Relaxed structures from a DFT study of these cases:
- Ge on Zn's site with added H near the interface of amorphous Al2O3 on amorphous InGaZn4O7
- Ge on Zn's site near the interface of amorphous Al2O3 on amorphous InGaZn4O7

They can include metastable forms and reference structures, such as a clean host or a free molecule. Learned potentials proposed many of the starting structures, and made any amorphous part.

A periodic cell (Al52Ga11GeHIn11O155Zn43, charge +2, net moment 1 μB), relaxed in r2SCAN:
274
Lattice="11 0 0 0 11 0 0 0 25.5228" pbc="T T T"
O 2.199 0.307 -0.001
Al 3.634 1.344 0.014
Zn 3.585 4.37 0.022
Zn 0.551 1.29 0.142
O 5.53 3.876 0.149
O 8.569 7.746 0.188
Al 10.685 4.561 0.334
Zn 2.311 6.914 0.31
Zn 10.533 7.885 0.384
Zn 5.099 8.635 0.391
Ga 6.657 0.492 0.5
In 7.564 5.817 0.635
O 7.013 9.722 0.608
O 3.217 8.81 0.782
Zn 8.64 2.308 1.377
O 3.027 5.577 1.43
O 6.04 7.197 1.442
O 3.981 1.886 1.671
O 10.432 1.536 1.8
O 7.766 3.978 2.029
O 6.896 1.364 2.111
O 10.855 4.455 2.134
O 0.883 7.585 2.059
In 7.755 8.449 2.142
In 5.72 3.181 2.229
Zn 4.495 6.489 2.364
Zn 1.374 5.687 2.526
O 8.719 6.602 2.598
Zn 2.368 8.851 2.603
Zn 10.691 10.874 2.736
Ga 3.083 0.945 2.985
O 9.55 9.337 3.017
O 1.691 10.68 2.968
Zn 0.362 2.745 3.119
O 4.936 4.853 3.318
Zn 10.491 7.629 3.432
In 8.963 4.779 3.586
O 3.84 7.885 3.6
O 7 9.575 3.729
Zn 6.378 0.583 3.809
O 2.184 2.4 3.796
O 4.437 10.957 3.76
O 5.452 2.45 4.411
O 1.99 5.456 4.401
Zn 5.228 9.015 4.387
In 3.47 3.839 4.615
O 10.215 3.342 4.678
Ga 8.712 10.012 4.67
O 10.343 0.154 4.779
Zn 5.795 5.766 4.817
O 1.073 8.437 4.751
O 9.988 6.378 5.033
Zn 1.184 10.416 4.967
Zn 2.698 7.254 5.066
O 7.613 4.971 5.258
O 7.726 0.477 5.384
Zn 4.368 0.64 5.608
O 6.459 7.372 5.594
In 0.415 4.816 5.665
Zn 9.482 1.61 5.866
Ga 8.238 6.852 5.852
O 8.969 8.706 6.013
O 2.516 0.245 6.117
In 6.488 3.232 6.124
O 4.672 4.683 6.069
O 5.013 9.769 6.186
In 10.94 8.063 6.457
O 1.835 3.574 6.643
O 3.398 7.642 6.828
Zn 1.568 1.649 6.921
Zn 6.622 10.781 6.852
O 5.468 1.46 7.065
O 8.318 2.576 7.206
Zn 5.421 8.102 7.191
O 0.682 6.225 7.307
Zn 3.034 9.611 7.27
O 10.78 1.341 7.522
O 8.709 6.712 7.74
O 1.036 9.294 7.655
Zn 4.613 5.112 7.95
O 6.202 3.975 8.16
Zn 2.361 6.891 8.238
O 6.721 9.586 8.373
Zn 9.836 2.695 8.521
Ga 1.94 3.832 8.491
Zn 7.239 5.533 8.461
Zn 10.304 5.651 8.546
Zn 4.225 1.219 8.555
O 5.662 6.724 8.581
Zn 0.197 10.743 8.556
Zn 6.971 2.271 8.704
O 2.54 2.134 8.895
In 8.407 8.582 8.876
O 3.922 10.314 8.905
O 3.062 5.122 9.133
O 0.237 4.005 9.293
O 9.58 10.138 9.64
O 8.585 4.874 9.734
O 5.69 1.424 9.921
O 8.627 2.094 10.035
O 2.395 7.67 9.952
Zn 5.705 10.243 10.037
O 10.482 6.886 10.226
O 1.254 10.963 10.216
Zn 5.552 7.249 10.406
O 7.725 7.396 10.615
In 2.906 9.592 10.625
Ga 8.605 0.357 10.757
Ge 8.97 6.217 10.882
In 2.184 1.689 10.994
Ga 1.121 7.213 11.141
Ga 8.298 3.492 11.248
Zn 3.488 5.101 11.218
O 4.819 8.825 11.236
Zn 0.424 4.338 11.335
Zn 10.906 10.112 11.343
O 7.16 10.466 11.309
Ga 5.362 2.432 11.414
O 6.537 3.876 11.448
O 3.677 3.18 11.508
O 3.506 0.275 11.804
O 4.963 6.142 11.944
O 9.557 4.908 11.964
O 1.053 8.784 12.038
O 0.65 2.617 12.088
O 1.665 5.691 12.053
O 9.771 0.375 12.169
O 8.423 2.546 12.906
Zn 6.434 5.317 12.886
O 9.239 8.63 12.921
Zn 4.713 7.848 12.994
Zn 7.547 9.658 12.99
O 5.602 1.594 13.144
Ga 10.175 1.94 13.149
H 8.884 7.731 13.077
Al 4.092 0.503 13.427
O 7.98 6.282 13.675
Zn 0.002 8.618 13.739
O 2.96 7.522 13.843
Zn 9.623 5.349 13.964
Zn 4.289 3.238 14.104
Al 1.978 6.048 14.074
O 6.301 8.352 14.114
O 3.146 1.651 14.247
Ga 7.058 2.361 14.162
Zn 1.544 2.692 14.173
O 2.701 4.404 14.226
O 0.187 6.689 14.228
O 4.199 9.969 14.348
O 0.206 1.221 14.412
O 10.49 3.714 14.374
O 6.176 4.04 14.368
O 7.149 10.688 14.614
O 1.241 9.634 14.835
Al 2.843 8.895 14.951
Al 7.506 7.359 15.056
Al 5.75 9.782 15.299
Al 0.354 10.986 15.579
O 7.812 1.884 15.777
O 9.031 7.786 15.892
O 9.695 10.388 15.934
Al 8.119 0.168 15.988
O 4.305 5.664 16.006
O 1.77 5.974 15.971
Al 10.732 3.738 16.111
Al 5.869 4.759 16.094
Al 0.151 6.713 16.074
O 4.562 3.214 16.162
Al 2.928 4.414 16.165
O 1.467 3.225 16.26
O 6.743 6.37 16.252
O 5.298 0.137 16.583
O 10.072 5.391 16.553
O 3.181 8.383 16.586
O 6.425 8.897 16.695
O 7.385 4.148 16.991
Al 9.717 8.955 16.994
O 0.866 0.523 17.087
Al 4.817 1.767 17.14
O 0.329 8.193 17.07
O 9.833 2.845 17.259
Al 3.518 6.464 17.437
Al 1.593 1.978 17.56
Al 7.948 2.518 17.55
Al 8.543 5.351 17.563
O 7.735 0.03 17.733
Al 6.41 7.449 17.819
Al 1.925 8.64 17.845
O 3.043 4.708 17.939
O 3.264 1.519 17.954
Al 6.09 10.247 18.007
O 6.154 2.33 18.209
O 5.025 6.519 18.446
O 7.782 6.596 18.573
O 2.417 7.179 18.629
O 9.467 9.431 18.682
O 2.229 10.028 18.841
O 1.077 2.931 18.943
O 8.765 1.906 19.127
Al 10.187 3.065 19.127
O 9.177 4.576 19.103
O 5.947 8.804 19.067
O 5.098 0.136 19.343
Al 8.944 0.143 19.264
Al 3.335 0.332 19.27
Al 2.503 4.172 19.509
Al 5.746 3.084 19.736
O 3.943 3.09 20.109
O 6.461 4.678 20.066
O 1.124 5.288 20.073
Al 5.191 5.909 20.1
O 0.726 8.404 20.133
Al 9.998 8.499 20.074
Al 8.182 5.619 20.168
O 10.675 0.25 20.265
Al 2.01 6.951 20.339
Al 1.183 10.135 20.426
O 9.335 6.988 20.478
O 3.562 5.564 20.641
Al 5.025 8.629 20.576
O 7.75 10.779 20.563
O 2.445 0.416 20.8
Al 6.109 0.334 20.895
O 10.517 3.026 20.964
O 3.296 8.327 20.977
O 5.91 2.061 21.166
O 5.852 7.148 21.193
Al 0.559 4.36 21.429
Al 10.741 1.421 21.678
O 9.533 9.18 21.66
O 5.29 9.964 21.67
Al 4.257 2.618 21.855
O 2.176 3.754 22.046
O 8.368 5.543 22.036
O 1.822 6.634 22.145
Al 9.027 7.288 22.204
Al 8.402 10.463 22.237
O 0.96 10.048 22.361
O 9.23 1.109 22.522
Al 3.282 5.331 22.512
Al 2.352 0.303 22.59
Al 2.961 8.068 22.75
O 3.963 1.133 22.784
O 4.711 4.08 22.811
O 6.831 0.309 22.987
O 1.062 1.596 22.951
O 10.788 4.809 22.974
O 7.63 7.938 23.011
Al 5.969 7.22 23.087
O 4.203 6.831 23.166
Al 8.961 4.563 23.337
O 10.427 7.488 23.305
O 7.555 3.371 23.387
Al 10.616 9.31 23.376
Al 5.068 10.545 23.395
Al 7.893 1.652 23.535
O 3.26 9.832 23.499
Al 0.81 6.345 23.659
Al 1.639 3.253 23.77
O 8.963 9.941 23.911
Al 6.046 4.212 23.981
O 2.284 5.088 24.096
O 5.764 8.862 24.113
O 6.529 5.878 24.208
O 1.923 7.863 24.229
Al 7.703 8.879 24.567
O 3.023 2.728 24.74
Al 2.129 9.558 25.022
O 5.061 0.396 25.088
O 0.395 3.14 25.105
O 9.075 4.72 25.122
O 0.301 9.556 25.094
O 8.019 1.466 25.262
O 0.356 6.124 25.434

A periodic cell (Al52Ga11GeHIn11O155Zn43, charge +1), relaxed in r2SCAN:
274
Lattice="11 0 0 0 11 0 0 0 25.5228" pbc="T T T"
O 2.171 0.311 0.023
Al 3.609 1.349 0.043
Zn 3.554 4.373 0.039
Zn 0.535 1.302 0.222
O 5.503 3.876 0.173
O 8.552 7.756 0.204
Al 10.672 4.564 0.349
Zn 2.269 6.947 0.357
Zn 10.515 7.884 0.401
Zn 5.085 8.649 0.414
Ga 6.639 0.504 0.51
O 7.002 9.734 0.627
In 7.55 5.82 0.654
O 3.198 8.827 0.802
Zn 8.612 2.318 1.414
O 2.998 5.585 1.442
O 6.029 7.202 1.457
O 3.935 1.902 1.693
O 10.407 1.552 1.867
O 6.862 1.387 2.116
O 7.742 3.994 2.059
O 10.842 4.469 2.146
O 0.868 7.6 2.062
In 7.753 8.453 2.168
In 5.672 3.198 2.278
Zn 4.466 6.511 2.372
Zn 1.357 5.7 2.561
O 8.749 6.612 2.59
Zn 2.332 8.898 2.635
Zn 10.682 10.908 2.864
Ga 3.037 0.968 3.026
O 1.656 10.698 3.049
O 9.522 9.352 3.104
Zn 0.356 2.787 3.165
O 4.903 4.894 3.342
Zn 10.495 7.655 3.472
In 8.96 4.807 3.605
O 3.799 7.902 3.605
O 6.968 9.532 3.749
O 4.426 10.965 3.72
Zn 6.354 0.565 3.789
O 2.173 2.456 3.809
O 5.376 2.492 4.423
O 1.945 5.489 4.433
Zn 5.182 9.036 4.394
O 10.231 3.422 4.718
In 3.447 3.879 4.692
Ga 8.666 10.005 4.749
Zn 5.78 5.81 4.826
O 1.002 8.405 4.767
O 10.298 0.177 4.857
O 9.942 6.415 5.097
Zn 2.666 7.283 5.083
O 7.589 4.965 5.242
Zn 1.092 10.378 5.198
O 7.658 0.487 5.316
Zn 4.349 0.717 5.553
O 6.477 7.388 5.63
In 0.401 4.864 5.763
Zn 9.462 1.641 5.902
Ga 8.188 6.732 5.979
O 2.525 0.363 6.091
O 4.69 4.744 6.099
In 6.45 3.272 6.188
O 8.949 8.808 6.21
O 4.955 9.804 6.167
In 10.908 7.998 6.518
O 1.931 3.685 6.638
O 3.352 7.689 6.836
Zn 6.552 10.921 6.827
Zn 1.62 1.763 6.934
O 5.374 1.531 7.024
O 8.196 2.458 7.139
Zn 5.445 8.187 7.225
Zn 3.04 9.672 7.243
O 0.944 9.568 7.348
O 0.621 6.225 7.43
O 10.803 1.621 7.501
O 8.719 6.722 7.769
Zn 4.75 5.222 7.98
O 6.26 4.056 8.218
Zn 2.405 6.85 8.252
O 6.69 9.708 8.296
Zn 9.725 2.861 8.533
Ga 2.064 3.895 8.515
In 8.486 8.81 8.537
Zn 0.208 10.957 8.467
Zn 4.261 1.199 8.569
O 5.739 6.827 8.602
Zn 7.014 2.374 8.809
O 2.624 2.174 8.862
Zn 7.346 5.586 8.898
Zn 10.275 5.675 8.881
O 3.936 10.294 8.887
O 3.19 5.187 9.146
O 8.838 4.432 9.345
O 0.475 4.061 9.386
O 9.632 10.377 9.48
O 5.712 1.373 9.922
O 2.291 7.753 9.89
Zn 5.736 10.219 10.024
O 1.334 0.019 10.099
O 8.592 2.034 10.064
O 10.45 6.909 10.415
Zn 5.567 7.214 10.468
In 2.931 9.605 10.623
Ga 8.609 0.354 10.765
Ge 8.822 7.677 10.857
In 2.222 1.735 10.959
O 7.459 6.52 10.984
Ga 8.437 3.647 11.112
Zn 3.467 5.077 11.243
Ga 1.106 7.232 11.154
O 4.821 8.82 11.245
Zn 10.99 10.236 11.215
O 6.613 3.832 11.338
O 7.214 10.347 11.283
Ga 5.442 2.418 11.404
Zn 0.404 4.357 11.354
O 3.743 3.168 11.526
O 3.484 0.282 11.814
O 9.636 4.75 11.904
O 4.882 6.116 11.992
O 1.04 8.855 11.997
O 0.719 2.59 12.113
O 1.703 5.732 12.085
O 9.781 0.294 12.192
Zn 6.568 5.358 12.627
O 9.101 8.331 12.551
O 8.423 2.493 12.875
Zn 4.676 7.805 13.001
Zn 7.54 9.6 12.995
O 5.622 1.597 13.149
Ga 10.17 1.942 13.098
H 8.375 7.024 13.216
Al 4.088 0.538 13.425
Zn 10.895 8.571 13.579
Zn 9.739 5.298 13.724
O 8.016 6.314 13.821
O 2.929 7.549 13.837
Zn 4.31 3.289 14.012
Al 1.971 6.058 14.032
Ga 7.097 2.442 14.123
Zn 1.534 2.699 14.139
O 6.261 8.315 14.118
O 2.717 4.426 14.223
O 0.165 6.712 14.209
O 3.168 1.694 14.265
O 6.209 4.12 14.284
O 4.165 9.994 14.343
O 0.188 1.232 14.389
O 10.54 3.722 14.396
O 7.17 10.587 14.628
O 1.14 9.589 14.769
Al 2.778 8.926 14.918
Al 7.439 7.447 15.19
Al 5.705 9.768 15.289
Al 0.345 10.986 15.526
O 7.747 1.866 15.777
O 9.004 7.878 15.894
Al 8.098 0.165 15.982
Al 5.875 4.75 16.04
O 4.318 5.686 16.015
O 1.761 5.985 15.95
Al 0.144 6.728 16.049
O 9.696 10.441 15.965
O 4.609 3.232 16.123
Al 10.744 3.786 16.116
Al 2.934 4.426 16.128
O 1.479 3.242 16.258
O 6.773 6.341 16.32
O 5.299 0.12 16.577
O 10.068 5.43 16.59
O 3.151 8.434 16.558
O 6.376 8.835 16.676
O 0.941 0.491 17.021
O 7.383 4.135 16.974
Al 9.737 9 17.004
Al 4.831 1.776 17.098
O 0.322 8.199 17.071
O 9.84 2.856 17.241
Al 3.51 6.453 17.442
Al 1.606 1.971 17.514
Al 7.95 2.525 17.524
Al 8.515 5.361 17.552
O 7.718 10.972 17.731
Al 1.92 8.655 17.824
O 3.282 1.531 17.936
O 3.038 4.706 17.922
Al 6.392 7.428 17.862
Al 6.071 10.229 17.998
O 6.152 2.313 18.207
O 4.999 6.524 18.481
O 7.769 6.589 18.613
O 2.412 7.194 18.622
O 9.476 9.426 18.702
O 1.079 2.904 18.921
O 2.212 10.029 18.85
O 8.77 1.881 19.091
Al 10.185 3.056 19.102
O 9.153 4.556 19.099
O 5.952 8.801 19.078
O 5.078 0.114 19.341
Al 8.926 0.125 19.261
Al 3.319 0.342 19.257
Al 2.483 4.15 19.478
Al 5.729 3.076 19.724
O 3.927 3.091 20.106
O 6.445 4.665 20.078
O 1.125 5.274 20.068
Al 5.181 5.901 20.125
Al 9.999 8.482 20.087
Al 8.182 5.602 20.175
O 0.724 8.395 20.159
O 10.666 0.242 20.276
Al 2.013 6.946 20.337
Al 1.177 10.131 20.43
O 9.348 6.966 20.498
Al 5.019 8.627 20.586
O 7.737 10.786 20.572
O 3.551 5.568 20.656
O 2.439 0.417 20.801
Al 6.087 0.329 20.88
O 10.515 3.02 20.946
O 3.292 8.326 20.989
O 5.889 2.053 21.158
O 5.845 7.148 21.211
Al 0.555 4.352 21.429
Al 10.729 1.421 21.676
O 9.511 9.172 21.667
O 5.289 9.963 21.682
Al 4.239 2.62 21.855
O 8.349 5.536 22.049
O 2.169 3.746 22.056
O 1.81 6.629 22.151
Al 9.013 7.283 22.216
Al 8.389 10.469 22.244
O 0.95 10.046 22.37
O 9.219 1.116 22.529
Al 3.267 5.325 22.52
Al 2.339 0.306 22.59
O 3.952 1.134 22.786
O 4.7 4.076 22.82
Al 2.95 8.064 22.76
O 1.049 1.597 22.948
O 6.823 0.31 23.017
O 10.774 4.793 22.978
O 7.62 7.929 23.035
Al 5.957 7.217 23.106
O 4.191 6.826 23.178
O 10.417 7.482 23.312
O 7.538 3.367 23.41
Al 8.945 4.561 23.351
Al 10.605 9.305 23.384
Al 5.057 10.556 23.404
O 3.247 9.838 23.511
Al 7.889 1.649 23.558
Al 0.805 6.341 23.67
Al 1.62 3.245 23.779
O 8.952 9.941 23.916
Al 6.024 4.207 24.005
O 2.264 5.08 24.102
O 5.751 8.865 24.131
O 6.513 5.872 24.228
O 1.919 7.859 24.242
Al 7.688 8.887 24.582
O 3.007 2.725 24.749
Al 2.113 9.563 25.032
O 5.038 0.405 25.104
O 0.379 3.134 25.127
O 9.062 4.723 25.136
O 0.287 9.546 25.099
O 8.021 1.468 25.286
O 0.34 6.125 25.44

A periodic cell (Al52Ga11GeHIn11O155Zn43, charge +1), relaxed in r2SCAN:
274
Lattice="11 0 0 0 11 0 0 0 25.5228" pbc="T T T"
O 2.172 0.329 0.007
Al 3.612 1.363 0.032
Zn 3.574 4.406 0.024
Zn 0.533 1.324 0.151
O 5.526 3.915 0.165
O 8.542 7.748 0.173
Al 10.663 4.584 0.345
Zn 2.258 6.951 0.348
Zn 10.503 7.903 0.395
Zn 5.078 8.638 0.384
Ga 6.638 0.499 0.508
In 7.534 5.81 0.639
O 6.992 9.73 0.598
O 3.201 8.838 0.792
Zn 8.618 2.304 1.404
O 2.997 5.596 1.434
O 6.009 7.193 1.433
O 3.962 1.879 1.692
O 10.418 1.545 1.813
O 7.757 3.977 2.048
O 6.876 1.36 2.122
O 10.841 4.464 2.142
O 0.879 7.588 2.074
In 7.742 8.438 2.118
In 5.704 3.185 2.252
Zn 4.465 6.499 2.371
Zn 1.361 5.686 2.556
O 8.707 6.598 2.581
Zn 2.36 8.865 2.619
Zn 10.689 10.877 2.748
Ga 3.058 0.942 3.014
O 9.539 9.337 2.974
O 1.668 10.67 3.014
Zn 0.344 2.753 3.135
O 4.885 4.859 3.314
Zn 10.479 7.635 3.462
In 8.96 4.79 3.604
O 3.804 7.884 3.617
O 6.963 9.55 3.677
Zn 6.321 0.585 3.824
O 2.163 2.405 3.799
O 4.4 10.957 3.796
O 5.457 2.48 4.384
O 1.97 5.436 4.423
Zn 5.256 8.941 4.416
In 3.452 3.815 4.648
Ga 8.669 9.98 4.623
O 10.21 3.338 4.691
O 10.302 0.138 4.779
Zn 5.761 5.734 4.813
O 0.987 8.382 4.792
O 9.977 6.31 5.024
Zn 1.101 10.348 5.043
Zn 2.645 7.252 5.071
O 7.585 4.974 5.247
O 7.678 0.417 5.337
O 6.393 7.358 5.563
Zn 4.299 0.532 5.661
In 0.408 4.782 5.705
Zn 9.445 1.554 5.878
Ga 8.17 6.815 5.867
O 8.936 8.643 5.897
In 6.457 3.212 6.148
O 4.663 4.658 6.084
O 2.444 0.205 6.158
O 5.018 9.721 6.193
In 10.839 7.94 6.508
O 1.856 3.544 6.642
O 3.309 7.641 6.841
Zn 6.623 10.766 6.852
O 5.412 1.425 7.026
Zn 1.541 1.624 7.007
O 8.214 2.438 7.118
Zn 5.368 8.084 7.206
Zn 2.909 9.563 7.32
O 0.612 6.133 7.368
O 10.725 1.4 7.57
O 0.892 9.321 7.578
O 8.721 6.742 7.696
Zn 4.684 5.113 7.967
O 6.227 3.969 8.189
Zn 2.325 6.814 8.254
O 6.767 9.59 8.376
Zn 9.719 2.759 8.529
Ga 2.023 3.814 8.5
Zn 4.253 1.16 8.561
O 5.665 6.729 8.555
Zn 0.096 10.749 8.552
Zn 6.987 2.262 8.733
Zn 7.33 5.502 8.736
Zn 10.264 5.555 8.743
O 2.588 2.089 8.865
In 8.36 8.457 8.939
O 3.914 10.254 8.877
O 3.121 5.135 9.12
O 8.807 4.358 9.331
O 0.423 3.948 9.379
O 9.567 10.025 9.648
O 5.703 1.345 9.932
O 2.361 7.702 9.929
O 8.557 1.927 10.045
Zn 5.706 10.181 10.021
O 10.492 6.932 10.12
O 1.251 10.953 10.174
O 7.703 6.938 10.321
Zn 5.548 7.194 10.408
In 2.918 9.581 10.619
Ga 8.574 0.246 10.757
In 2.169 1.702 10.971
Ga 8.373 3.561 11.078
Ga 1.073 7.212 11.095
O 4.811 8.781 11.236
O 6.583 3.89 11.333
Zn 0.383 4.343 11.34
Zn 3.45 5.106 11.25
Zn 10.941 10.146 11.329
O 7.218 10.191 11.266
Ga 5.394 2.46 11.367
O 3.69 3.179 11.436
Ge 9.155 6.796 11.446
O 3.475 0.256 11.773
O 9.52 4.936 11.785
O 1.649 5.713 12.041
O 4.957 6.113 11.96
O 0.621 2.583 12.081
O 0.918 8.736 12.08
O 9.718 0.283 12.199
O 8.417 2.575 12.847
Zn 6.472 5.259 12.829
Zn 4.73 7.804 13.029
H 8.952 8.037 13.011
O 5.611 1.586 13.076
Ga 10.129 1.903 13.109
Zn 7.405 9.741 13.074
Al 4.082 0.535 13.382
Zn 9.627 5.296 13.845
O 7.928 6.137 13.759
O 2.944 7.564 13.836
Zn 10.942 8.61 13.797
O 8.943 8.674 13.77
O 3.096 1.707 14.117
Ga 7.069 2.354 14.127
Zn 1.48 2.726 14.149
Zn 4.261 3.268 14.094
Al 1.959 6.093 14.105
O 2.668 4.447 14.229
O 6.255 8.376 14.168
O 6.136 4.011 14.344
O 0.17 6.685 14.27
O 0.12 1.231 14.434
O 10.517 3.724 14.359
O 4.17 10.034 14.352
O 7.05 10.791 14.658
O 1.212 9.667 14.834
Al 2.822 8.945 14.933
Al 7.668 7.432 14.987
Al 5.695 9.809 15.342
Al 0.297 10.992 15.592
O 7.813 1.924 15.775
Al 8.079 0.198 16.025
Al 5.923 4.863 16.03
O 4.321 5.677 15.99
O 1.803 6.056 16.012
O 9.64 10.364 15.98
O 4.48 3.207 16.13
Al 10.717 3.727 16.105
Al 0.118 6.736 16.123
Al 2.938 4.414 16.158
O 6.772 6.482 16.214
O 9.107 7.612 16.158
O 1.459 3.236 16.256
O 5.242 0.167 16.632
O 10.14 5.347 16.61
O 3.213 8.455 16.569
O 6.483 8.996 16.726
O 7.408 4.229 16.948
O 0.853 0.53 17.088
Al 4.783 1.815 17.147
O 0.373 8.253 17.099
Al 9.739 8.959 17.07
O 9.833 2.815 17.26
Al 3.486 6.485 17.399
Al 7.942 2.593 17.539
Al 8.543 5.486 17.505
Al 1.563 1.998 17.562
O 7.711 0.113 17.776
Al 6.398 7.503 17.786
Al 1.967 8.699 17.832
O 3.039 4.735 17.934
O 3.235 1.562 17.979
Al 6.075 10.309 18.037
O 6.131 2.413 18.189
O 5.009 6.562 18.41
O 7.732 6.643 18.597
O 2.433 7.233 18.629
O 9.453 9.488 18.725
O 1.057 2.967 18.944
O 2.238 10.067 18.867
Al 10.163 3.124 19.118
O 9.16 4.636 19.066
O 5.892 8.854 19.066
O 8.73 1.979 19.16
Al 8.92 0.212 19.279
Al 3.329 0.386 19.295
O 5.093 0.209 19.376
Al 2.487 4.199 19.494
Al 5.73 3.124 19.738
O 3.924 3.121 20.117
O 6.439 4.717 20.069
O 1.12 5.327 20.071
Al 8.163 5.655 20.142
Al 5.178 5.959 20.063
Al 9.991 8.543 20.099
O 0.717 8.441 20.164
O 10.666 0.297 20.283
Al 2.008 6.99 20.334
Al 1.175 10.173 20.437
O 9.322 7.028 20.479
O 3.558 5.604 20.639
Al 4.999 8.671 20.582
O 7.739 10.823 20.585
O 2.428 0.458 20.82
Al 6.099 0.381 20.924
O 10.499 3.077 20.967
O 3.276 8.367 20.995
O 5.899 2.111 21.18
O 5.828 7.188 21.186
Al 0.553 4.402 21.429
Al 10.725 1.472 21.683
O 9.525 9.218 21.683
O 5.273 10.002 21.681
Al 4.239 2.651 21.859
O 8.36 5.566 22.027
O 2.164 3.786 22.052
O 1.81 6.659 22.149
Al 9.013 7.307 22.205
Al 8.393 10.501 22.25
O 0.947 10.082 22.385
O 9.221 1.147 22.543
Al 3.269 5.362 22.507
Al 2.332 0.338 22.606
O 3.946 1.168 22.797
O 4.688 4.106 22.826
Al 2.944 8.093 22.761
O 6.814 0.345 22.997
O 1.045 1.636 22.962
O 10.777 4.839 22.98
O 7.614 7.963 23.003
Al 5.953 7.243 23.074
O 4.188 6.856 23.171
Al 8.947 4.591 23.333
O 10.412 7.511 23.309
O 7.538 3.4 23.396
Al 10.597 9.335 23.384
Al 5.047 10.572 23.404
O 3.244 9.861 23.514
Al 7.878 1.683 23.551
Al 0.799 6.37 23.665
Al 1.628 3.288 23.779
O 8.942 9.967 23.925
Al 6.029 4.239 23.985
O 2.269 5.113 24.101
O 5.745 8.883 24.109
O 6.515 5.903 24.199
O 1.91 7.883 24.242
Al 7.681 8.894 24.562
O 3.005 2.754 24.764
Al 2.109 9.58 25.03
O 5.04 0.419 25.096
O 0.378 3.168 25.113
O 9.057 4.739 25.123
O 0.28 9.568 25.108
O 7.997 1.488 25.276
O 0.331 6.147 25.439
